Relaxed structures from a DFT study of a free-standing (112) film of 8 cation layers cut from tetragonal (P42/nmc) HfO2; indexed on a 3.6 × 3.6 × 5.2 Å cell, with 1 HCl taken up on each face per 36 Å² cell

They can include metastable forms, forms that only their symmetry keeps from distorting, and reference structures, such as a clean host or a free molecule. Many lattices were held, and may come from another functional. Learned potentials proposed many of the starting structures, and made any amorphous part.

A film (2 Cl, 2 H, 16 Hf and 32 O atoms), relaxed in r2SCAN+rVV10:
52
Lattice="5.0421 0 0 0 7.2123 0 0 0 31.1" pbc="T T F"
H 1.898 2.921 6.989
Cl 1.997 0.636 7.159
O 1.982 3.667 7.591
O 4.016 5.763 9.067
Hf 2.754 4.103 9.273
Hf 2.842 0.223 9.352
O 3.718 2.187 9.489
O 1.609 5.837 9.494
O 1.323 3.655 10.722
Hf 0.158 5.719 10.809
O 1.465 0.734 10.932
O 4.006 0.16 11.137
Hf 4.944 2.182 11.148
O 3.877 4.181 11.232
O 1.111 5.666 12.607
O 3.572 2.119 12.661
Hf 2.453 0.406 12.826
Hf 2.487 4.02 12.846
O 1.085 2.402 12.991
O 3.498 5.911 13.207
O 1.169 0.286 14.446
O 3.757 3.837 14.481
Hf 4.983 5.853 14.584
Hf 5.018 2.221 14.715
O 3.708 0.644 14.781
O 1.252 4.243 14.78
O 1.268 2.103 16.309
O 3.855 5.699 16.308
Hf 2.543 4.123 16.376
Hf 2.577 0.491 16.504
O 3.805 2.507 16.608
O 1.353 6.057 16.65
O 4.061 0.433 17.883
O 1.433 3.94 18.101
Hf 0.031 2.325 18.245
Hf 0.064 5.938 18.263
O 3.987 4.226 18.428
O 1.406 0.681 18.482
O 3.683 2.164 19.858
Hf 2.616 4.163 19.943
O 3.553 6.184 19.953
O 1.052 5.611 20.157
Hf 2.36 0.626 20.28
O 1.196 2.692 20.373
O 0.909 0.509 21.594
O 3.843 4.158 21.601
Hf 4.719 6.121 21.737
Hf 4.805 2.241 21.819
O 3.544 0.58 22.023
O 0.527 2.67 23.506
Cl 0.546 5.701 23.92
H 0.619 3.413 24.111

A film (2 Cl, 2 H, 16 Hf and 32 O atoms), relaxed in r2SCAN+rVV10:
52
Lattice="5.0421 0 0 0 7.2123 0 0 0 31.1" pbc="T T F"
Cl 2.208 3.382 7.017
H 0.779 1.816 8.235
O 0.846 1.213 8.989
O 3.856 5.782 9.049
Hf 2.622 4.125 9.275
O 1.426 5.804 9.281
Hf 2.652 0.199 9.53
O 3.411 2.166 9.694
O 0.862 3.651 10.28
Hf 0.096 5.62 10.778
Hf 0.065 1.936 10.929
O 3.893 0.078 11.192
O 1.379 0.277 11.199
O 3.42 4.45 11.197
O 3.878 2.226 12.623
O 0.836 5.098 12.639
O 1.351 2.372 12.749
Hf 2.614 0.546 12.921
Hf 2.625 4.022 13.018
O 3.323 5.953 13.523
O 0.791 0.237 13.957
Hf 0.103 2.176 14.454
Hf 0.108 5.646 14.575
O 3.885 3.836 14.735
O 3.309 1.129 14.817
O 1.367 3.954 14.852
O 3.887 5.998 16.247
O 0.787 1.611 16.282
O 1.363 6.117 16.365
Hf 2.628 4.307 16.524
Hf 2.624 0.564 16.646
O 3.311 2.503 17.143
O 0.803 3.999 17.578
Hf 0.102 5.931 18.082
Hf 0.092 2.195 18.178
O 3.871 0.368 18.351
O 1.357 0.514 18.475
O 3.356 4.854 18.46
O 3.897 2.463 19.9
O 1.37 2.662 19.908
O 0.899 5.504 19.902
Hf 2.585 0.804 20.171
Hf 2.616 4.333 20.322
O 3.381 6.301 20.821
O 0.891 0.574 21.409
Hf 0.129 2.541 21.569
O 3.946 4.148 21.819
Hf 0.1 5.828 21.824
O 1.334 4.17 22.049
O 3.367 1.526 22.11
H 3.3 0.922 22.864
Cl 4.725 6.566 24.083
